Relaxed structures: C2/m NbSb2(20-1) on P-3m1 MgI2(0001)

4 cells of NbSb2(20-1) on 7 of MgI2(0001), with [010] along [1-100]; the film is strained by −0.4% and −1.6% in the plane and +0.9% along its normal. The learned potential PET-MAD placed the film on the substrate, for up to three pairs of terminations. DFT then relaxed up to 6 Å on each side of the interface, with the rest of the substrate held and the rest of the film rigid, and the same atoms of each slab alone.

The interface (42 I, 21 Mg, 24 Nb and 48 Sb atoms), relaxed in r2SCAN+rVV10:
135
Lattice="0 7.1972 0 -14.5436 -3.5986 0 0 0 48" pbc="T T F"
I -12.469 -2.403 7.08
I -10.391 1.196 7.08
I -6.236 1.196 7.08
I -2.081 1.196 7.08
I -8.313 4.794 7.08
I -4.158 4.794 7.08
I -0.003 4.794 7.08
Mg -12.471 -0.006 8.734
Mg -8.316 -0.006 8.734
Mg -4.16 -0.006 8.734
Mg -10.393 3.593 8.734
Mg -6.238 3.593 8.734
Mg -2.083 3.593 8.734
Mg -0.005 7.192 8.734
I -10.393 -1.204 10.395
I -6.238 -1.204 10.395
I -12.471 2.395 10.395
I -8.316 2.395 10.395
I -4.16 2.395 10.395
I -0.005 2.395 10.395
I -2.083 5.993 10.395
I -12.466 -2.399 13.915
I -10.388 1.199 13.915
I -6.233 1.199 13.915
I -2.078 1.199 13.915
I -8.311 4.798 13.915
I -4.155 4.798 13.915
I 0 4.798 13.915
Mg -12.466 0 15.58
Mg -8.311 0 15.58
Mg -4.155 0 15.58
Mg 0 0 15.58
Mg -10.388 3.599 15.58
Mg -6.233 3.599 15.58
Mg -2.078 3.599 15.58
I -10.388 -1.2 17.246
I -6.233 -1.2 17.246
I -12.466 2.399 17.246
I -8.311 2.399 17.246
I -4.155 2.399 17.246
I 0 2.399 17.246
I -2.078 5.998 17.246
I -12.482 -2.387 20.727
I -10.399 1.196 20.727
I -6.236 1.201 20.721
I -2.082 1.23 20.731
I -8.319 4.794 20.72
I -4.162 4.815 20.732
I -0.009 4.815 20.74
Mg -12.484 0.009 22.402
Mg -8.322 -0.008 22.385
Mg -4.167 0.026 22.389
Mg -0.004 0.032 22.395
Mg -10.392 3.592 22.382
Mg -6.236 3.597 22.386
Mg -2.088 3.622 22.406
I -10.41 -1.226 24.044
I -2.087 6.049 24.042
I -6.254 -1.208 24.052
I -12.463 2.415 24.058
I -8.301 2.376 24.052
I -4.163 2.421 24.07
I -0.016 2.435 24.091
Sb -2.408 1.388 27.727
Sb -9.7 3.222 27.737
Sb -12.839 -2.212 27.799
Sb -9.675 -0.383 27.755
Sb -5.563 -0.379 27.847
Sb -12.843 1.384 27.849
Sb -5.583 3.218 27.814
Sb -2.414 4.982 27.754
Nb -7.668 1.41 28.704
Nb -0.392 3.198 28.704
Nb -7.667 5 28.706
Nb -0.393 6.795 28.7
Nb -10.53 -2.192 29.839
Nb -3.254 -0.401 29.838
Nb -10.531 1.409 29.839
Nb -3.258 3.191 29.832
Sb -12.645 -0.404 30.349
Sb -5.374 1.401 30.347
Sb -12.645 3.212 30.348
Sb -5.37 4.991 30.349
Sb -8.468 -0.391 30.795
Sb -1.197 1.397 30.792
Sb -8.472 3.206 30.795
Sb -1.197 4.994 30.794
Sb -10.358 -2.198 32.785
Sb -3.087 -0.399 32.785
Sb -10.358 1.401 32.785
Sb -3.087 3.2 32.785
Sb -13.462 -0.409 33.104
Sb -6.19 1.39 33.104
Sb -13.462 3.189 33.104
Sb -6.19 4.989 33.104
Nb -8.287 -0.4 33.746
Nb -1.015 1.399 33.746
Nb -8.287 3.199 33.746
Nb -1.015 4.998 33.746
Nb -11.208 -0.399 34.917
Nb -3.936 1.4 34.917
Nb -11.208 3.199 34.917
Nb -3.936 4.999 34.917
Sb -13.303 -2.197 35.559
Sb -6.031 -0.398 35.559
Sb -13.303 1.401 35.559
Sb -6.031 3.201 35.559
Sb -9.136 -2.199 35.879
Sb -1.864 -0.4 35.879
Sb -9.136 1.4 35.879
Sb -1.864 3.199 35.879
Sb -11.038 -0.396 37.856
Sb -3.766 1.403 37.856
Sb -11.038 3.203 37.856
Sb -3.766 5.002 37.856
Sb -14.154 -2.199 38.242
Sb -6.882 -0.4 38.242
Sb -14.154 1.399 38.242
Sb -6.882 3.199 38.242
Nb -8.972 -2.198 38.8
Nb -1.7 -0.399 38.8
Nb -8.972 1.401 38.8
Nb -1.7 3.2 38.8
Nb -11.863 -2.196 39.91
Nb -4.591 -0.397 39.91
Nb -11.863 1.403 39.91
Nb -4.591 3.202 39.91
Sb -13.979 -0.404 40.739
Sb -6.708 1.396 40.739
Sb -13.979 3.195 40.739
Sb -6.708 4.994 40.739
Sb -9.865 -0.396 41.003
Sb -2.593 1.403 41.003
Sb -9.865 3.202 41.003
Sb -2.593 5.002 41.003

The strained slab of C2/m NbSb2(20-1) alone (24 Nb and 48 Sb atoms), relaxed in r2SCAN+rVV10:
72
Lattice="0 7.1972 0 -14.5436 -3.5986 0 0 0 26.88" pbc="T T F"
Sb -9.723 -0.395 6.835
Sb -2.451 1.404 6.835
Sb -9.723 3.204 6.835
Sb -2.451 5.003 6.835
Sb -12.867 -2.197 6.934
Sb -5.595 -0.398 6.934
Sb -12.867 1.401 6.934
Sb -5.595 3.201 6.934
Nb -7.704 1.403 7.816
Nb -0.432 3.203 7.816
Nb -7.704 5.002 7.816
Nb -0.432 6.801 7.816
Nb -10.551 -2.197 8.947
Nb -3.279 -0.397 8.947
Nb -10.551 1.402 8.947
Nb -3.279 3.201 8.947
Sb -12.673 -0.397 9.454
Sb -5.402 1.402 9.454
Sb -12.673 3.202 9.454
Sb -5.402 5.001 9.454
Sb -8.496 -0.397 9.909
Sb -1.224 1.402 9.909
Sb -8.496 3.202 9.909
Sb -1.224 5.001 9.909
Sb -10.389 -2.198 11.897
Sb -3.117 -0.398 11.897
Sb -10.389 1.401 11.897
Sb -3.117 3.2 11.897
Sb -13.492 -0.409 12.216
Sb -6.221 1.39 12.216
Sb -13.492 3.19 12.216
Sb -6.221 4.989 12.216
Nb -8.317 -0.4 12.858
Nb -1.045 1.4 12.858
Nb -8.317 3.199 12.858
Nb -1.045 4.998 12.858
Nb -11.238 -0.399 14.029
Nb -3.966 1.4 14.029
Nb -11.238 3.199 14.029
Nb -3.966 4.999 14.029
Sb -13.333 -2.197 14.671
Sb -6.061 -0.398 14.671
Sb -13.333 1.402 14.671
Sb -6.061 3.201 14.671
Sb -9.166 -2.199 14.991
Sb -1.894 -0.4 14.991
Sb -9.166 1.4 14.991
Sb -1.894 3.199 14.991
Sb -11.068 -0.396 16.968
Sb -3.796 1.404 16.968
Sb -11.068 3.203 16.968
Sb -3.796 5.002 16.968
Sb -14.184 -2.199 17.354
Sb -6.912 -0.4 17.354
Sb -14.184 1.4 17.354
Sb -6.912 3.199 17.354
Nb -9.002 -2.198 17.912
Nb -1.731 -0.399 17.912
Nb -9.002 1.401 17.912
Nb -1.731 3.2 17.912
Nb -11.893 -2.196 19.022
Nb -4.621 -0.397 19.022
Nb -11.893 1.403 19.022
Nb -4.621 3.202 19.022
Sb -14.01 -0.403 19.851
Sb -6.738 1.396 19.851
Sb -14.01 3.195 19.851
Sb -6.738 4.994 19.851
Sb -9.895 -0.396 20.115
Sb -2.624 1.403 20.115
Sb -9.895 3.202 20.115
Sb -2.624 5.002 20.115
